Relaxed surfaces of Co2AlSi3 (Pn-3m)

Miller indices refer to the conventional cell with roughly a = 5.4 Å. A slab's termination, or an adsorbate's site, needn't be the most stable one. Unless it was free, the lattice is the bulk crystal's, which may come from another functional.

A (111) slab (8 Al, 16 Co and 24 Si atoms), relaxed in r2SCAN:
48
Lattice="7.6139 0 0 3.807 6.5938 0 0 0 24.8993" pbc="T T F"
Al 0 0 7.041
Si 5.725 3.305 7.234
Si 9.503 3.305 7.234
Si 7.614 6.578 7.234
Co 1.898 1.096 7.836
Co 5.716 1.096 7.836
Co 3.807 4.402 7.836
Co 7.614 4.396 7.762
Al 3.807 2.198 8.59
Si 7.614 2.195 8.577
Si 5.708 5.496 8.577
Si 9.52 5.496 8.577
Si 1.909 1.102 10.145
Si 5.704 1.102 10.145
Si 3.807 4.389 10.145
Al 7.614 4.396 10.094
Co 3.807 2.198 10.92
Co 7.614 2.205 10.905
Co 5.716 5.491 10.905
Co 9.511 5.491 10.905
Si 3.807 0.006 11.645
Si 1.909 3.294 11.645
Si 5.705 3.294 11.645
Al 0 0 11.655
Al 3.807 2.198 13.244
Si 7.614 2.191 13.254
Si 5.705 5.498 13.254
Si 9.523 5.498 13.254
Co 0 0 13.98
Co 5.716 3.3 13.994
Co 9.511 3.3 13.994
Co 7.614 6.587 13.994
Si 1.897 1.096 14.755
Si 5.716 1.096 14.755
Si 3.807 4.403 14.755
Al 7.614 4.396 14.805
Al 0 0 16.31
Si 3.807 0.003 16.322
Si 1.906 3.296 16.322
Si 5.708 3.296 16.322
Co 1.909 1.102 17.064
Co 5.705 1.102 17.064
Co 3.807 4.389 17.064
Co 7.614 4.396 17.138
Si 7.614 2.214 17.666
Si 5.725 5.487 17.666
Si 9.503 5.487 17.666
Al 3.807 2.198 17.858

A (221) slab (12 Al, 24 Co and 36 Si atoms), relaxed in r2SCAN with the first 28 atoms held:
72
Lattice="7.6139 0 0 3.807 11.4209 0 0 0 24.7877" pbc="T T F"
Si 1.903 5.076 10.599
Si 5.71 5.076 10.599
Si 3.807 10.786 10.599
Al 7.614 10.786 10.599
Co 1.903 0.634 11.048
Co 5.71 0.634 11.048
Si 3.807 1.903 11.497
Al 7.614 1.903 11.497
Si 5.71 7.614 11.497
Si 9.517 7.614 11.497
Co 3.807 8.883 11.945
Co 7.614 8.883 11.945
Al 3.807 4.441 12.394
Si 7.614 4.441 12.394
Si 5.71 10.152 12.394
Si 9.517 10.152 12.394
Co 1.903 5.71 12.843
Co 5.71 5.71 12.843
Si 1.903 1.269 13.291
Si 5.71 1.269 13.291
Si 3.807 6.979 13.291
Al 7.614 6.979 13.291
Co 3.807 2.538 13.74
Co 7.614 2.538 13.74
Si 1.903 3.807 14.188
Si 5.71 3.807 14.188
Al 3.807 9.517 14.188
Si 7.614 9.517 14.188
Al 7.614 0.595 7.041
Si 3.807 0.695 7.261
Co 1.904 1.908 7.504
Co 5.71 1.909 7.505
Al 3.807 3.274 7.902
Si 7.613 3.049 8.023
Si 5.747 8.955 8.119
Si 9.482 8.955 8.119
Co 3.807 10.145 8.396
Co 7.614 10.168 8.366
Si 1.894 0.015 8.801
Si 5.72 0.015 8.8
Al 7.614 5.712 8.756
Si 3.808 5.745 8.95
Co 5.717 6.978 9.276
Co 9.513 6.977 9.276
Si 1.916 2.547 9.705
Si 5.697 2.547 9.705
Al 3.808 8.23 9.707
Si 7.615 8.232 9.699
Co 7.614 3.83 10.137
Co 3.807 3.796 10.161
Co 5.708 10.782 14.646
Co 9.52 10.781 14.645
Al 3.808 0.64 15.108
Si 7.614 0.641 15.092
Si 5.704 6.345 15.073
Si 9.522 6.345 15.072
Co 3.807 7.624 15.545
Co 7.613 7.638 15.559
Si 5.728 8.799 15.851
Si 9.5 8.798 15.85
Si 3.807 3.146 15.99
Al 7.614 3.125 16.019
Co 1.916 4.434 16.387
Co 5.697 4.434 16.386
Si 7.613 5.675 16.653
Si 1.877 0.087 16.789
Si 5.737 0.088 16.789
Al 3.806 5.708 16.877
Co 3.807 1.243 17.38
Co 7.614 1.185 17.358
Si 1.941 2.541 17.606
Si 5.673 2.541 17.607

A (110) slab (6 Al, 12 Co and 18 Si atoms), relaxed in r2SCAN with the first 12 atoms held:
36
Lattice="5.3838 0 0 0 7.6139 0 0 0 23.5374" pbc="T T F"
Si 1.346 0 10.817
Al 4.038 0 10.817
Co 2.692 1.903 10.817
Al 1.346 3.807 10.817
Si 4.038 3.807 10.817
Co 2.692 5.71 10.817
Co 0 0 12.72
Si 1.346 1.903 12.72
Si 4.038 1.903 12.72
Co 0 3.807 12.72
Si 1.346 5.71 12.72
Si 4.038 5.71 12.72
Al 1.289 0 6.984
Al 4.095 3.807 6.984
Co 2.692 1.903 7.052
Co 2.692 5.71 7.052
Si 3.931 0 7.173
Si 1.453 3.807 7.173
Co 0.005 0 8.904
Si 1.351 1.892 8.911
Si 4.033 1.915 8.911
Co 5.378 3.807 8.904
Si 1.351 5.722 8.911
Si 4.033 5.699 8.911
Si 4.049 0 14.631
Co 2.692 1.903 14.635
Si 1.335 3.807 14.631
Co 2.692 5.71 14.635
Al 1.316 0 14.657
Al 4.068 3.807 14.657
Si 1.288 1.927 16.413
Si 4.095 1.88 16.413
Si 1.288 5.687 16.413
Si 4.095 5.733 16.413
Co 5.343 0 16.588
Co 0.041 3.807 16.588

A (211) slab (10 Al, 20 Co and 30 Si atoms), relaxed in r2SCAN:
60
Lattice="7.6139 0 0 0 9.3251 0 0 0 25.0097" pbc="T T F"
Co 5.52 6.125 7.206
Si 5.696 8.353 7.292
Si 1.905 8.63 7.256
Al 0.028 2.259 8.094
Al 0.04 6.884 8.111
Co 7.606 9.215 8.118
Co 3.811 9.263 8.064
Si 3.799 2.191 8.247
Si 3.734 6.979 8.197
Si 5.724 0.753 9.203
Co 1.91 3.087 9.212
Co 5.719 3.082 9.154
Si 1.898 0.774 9.255
Si 1.9 5.368 9.251
Si 5.759 5.381 9.277
Al 3.827 3.849 10.298
Si 7.613 3.839 10.299
Co 0.028 6.185 10.321
Co 3.808 6.186 10.319
Si 0.012 8.514 10.312
Al 3.814 8.547 10.303
Si 1.91 2.334 11.41
Si 5.72 2.326 11.375
Si 1.915 6.996 11.386
Si 5.723 6.98 11.384
Co 1.912 9.323 11.427
Co 5.724 9.311 11.402
Al 0.001 0.788 12.488
Si 3.827 0.792 12.471
Co 3.821 3.108 12.505
Co 7.607 3.108 12.505
Al 0.001 5.428 12.522
Si 3.827 5.424 12.539
Si 1.91 3.883 13.6
Si 5.72 3.891 13.635
Co 1.912 6.219 13.583
Co 5.724 6.231 13.608
Si 1.915 8.546 13.624
Si 5.723 8.562 13.625
Co 0.028 0.032 14.688
Co 3.808 0.031 14.691
Al 3.827 2.368 14.711
Si 7.613 2.378 14.711
Si 0.012 7.028 14.697
Al 3.814 6.995 14.707
Si 5.759 0.836 15.733
Si 1.9 0.849 15.759
Co 1.91 3.129 15.798
Si 1.898 5.443 15.755
Si 5.724 5.464 15.807
Co 5.719 3.134 15.856
Si 3.799 4.026 16.763
Si 3.734 8.563 16.813
Al 0.028 3.957 16.916
Co 3.811 6.279 16.946
Co 7.606 6.327 16.892
Al 0.04 8.658 16.899
Si 5.696 7.189 17.718
Co 5.52 0.091 17.804
Si 1.905 6.912 17.754
